Relaxed surfaces of TaTi3C4 (I4/mmm)

Miller indices refer to the conventional cell with roughly a = 4.4 Å, c = 8.7 Å. A slab's termination, or an adsorbate's site, needn't be the most stable one. Unless it was free, the lattice is the bulk crystal's, which may come from another functional.

A (001) slab (8 C, 2 Ta and 6 Ti atoms), relaxed in RPBE with the first 8 atoms held:
16
Lattice="4.3993 0 0 0 4.3993 0 0 0 21.5011" pbc="T T F"
C 0 0 6.178
C 2.2 2.2 6.176
Ti 2.2 0 6.297
Ti 0 2.2 6.297
Ta 0 0 8.407
C 2.2 0 8.407
C 0 2.2 8.407
Ti 2.2 2.2 8.407
C 0 0 10.619
Ti 2.2 0 10.57
Ti 0 2.2 10.57
C 2.2 2.2 10.619
Ti 0 0 12.691
Ta 2.2 2.2 12.692
C 2.2 0 12.852
C 0 2.2 12.852

A (001) slab (8 C, 2 Ta and 6 Ti atoms), relaxed in RPBE with the first 8 atoms held:
16
Lattice="4.3993 0 0 0 4.3993 0 0 0 21.5011" pbc="T T F"
C 2.2 0 6.145
C 0 2.2 6.145
Ti 0 0 6.306
Ta 2.2 2.2 6.312
C 0 0 8.387
Ti 2.2 0 8.397
Ti 0 2.2 8.397
C 2.2 2.2 8.407
Ta 0 0 10.575
C 2.2 0 10.594
C 0 2.2 10.594
Ti 2.2 2.2 10.572
Ti 2.2 0 12.696
Ti 0 2.2 12.696
C 0 0 12.813
C 2.2 2.2 12.818

A (001) slab with H added as an adsorbate (16 C, 1 H, 4 Ta and 12 Ti atoms), relaxed in RPBE with the first 16 atoms held:
33
Lattice="4.3993 4.3993 0 -4.3993 4.3993 0 0 0 21.5011" pbc="T T F"
C 0 2.2 6.145
C -2.2 4.399 6.145
C 2.2 4.399 6.145
C 0 6.599 6.145
Ti 0 0 6.306
Ta -2.2 2.2 6.312
Ta 2.2 2.2 6.312
Ti 0 4.399 6.306
C 0 0 8.387
C -2.2 2.2 8.407
Ti 0 2.2 8.397
C 2.2 2.2 8.407
Ti -2.2 4.399 8.397
C 0 4.399 8.387
Ti 2.2 4.399 8.397
Ti 0 6.599 8.397
Ti -2.199 2.2 10.539
Ta 0.001 0.001 10.569
C 0.005 2.2 10.601
Ti 2.2 2.2 10.565
C -2.199 4.404 10.601
Ta 0.001 4.4 10.569
C 2.2 4.396 10.601
C -0.003 6.6 10.601
Ti -0.042 2.201 12.679
Ti -2.199 4.358 12.679
Ti 2.201 4.443 12.679
Ti 0.044 6.6 12.679
C 0.002 0.002 12.811
C -2.199 2.201 12.828
C 0.001 4.4 12.811
C 2.201 2.201 12.886
H 2.202 2.202 14.011

A (001) slab with H added as an adsorbate (16 C, 1 H, 4 Ta and 12 Ti atoms), relaxed in RPBE with the first 16 atoms held:
33
Lattice="4.3993 4.3993 0 -4.3993 4.3993 0 0 0 21.5011" pbc="T T F"
C 0 0 6.178
C -2.2 2.2 6.176
C 2.2 2.2 6.176
C 0 4.399 6.178
Ti 0 2.2 6.297
Ti -2.2 4.399 6.297
Ti 2.2 4.399 6.297
Ti 0 6.599 6.297
Ta 0 0 8.407
Ti -2.2 2.2 8.407
C 0 2.2 8.407
Ti 2.2 2.2 8.407
C -2.2 4.399 8.407
Ta 0 4.399 8.407
C 2.2 4.399 8.407
C 0 6.599 8.407
C 0 0.009 10.624
C -2.195 2.2 10.623
Ti 0 2.201 10.556
C 2.195 2.2 10.623
Ti -2.2 4.4 10.568
C 0 4.391 10.624
Ti 2.2 4.4 10.568
Ti 0 6.6 10.554
Ti 0 4.432 12.675
Ta -2.158 6.599 12.677
Ta 2.158 6.599 12.677
Ti 0 8.767 12.674
C -2.2 4.399 12.844
C 2.2 4.399 12.844
C 0 6.599 12.87
C 0 2.2 12.987
H 0 2.197 14.113
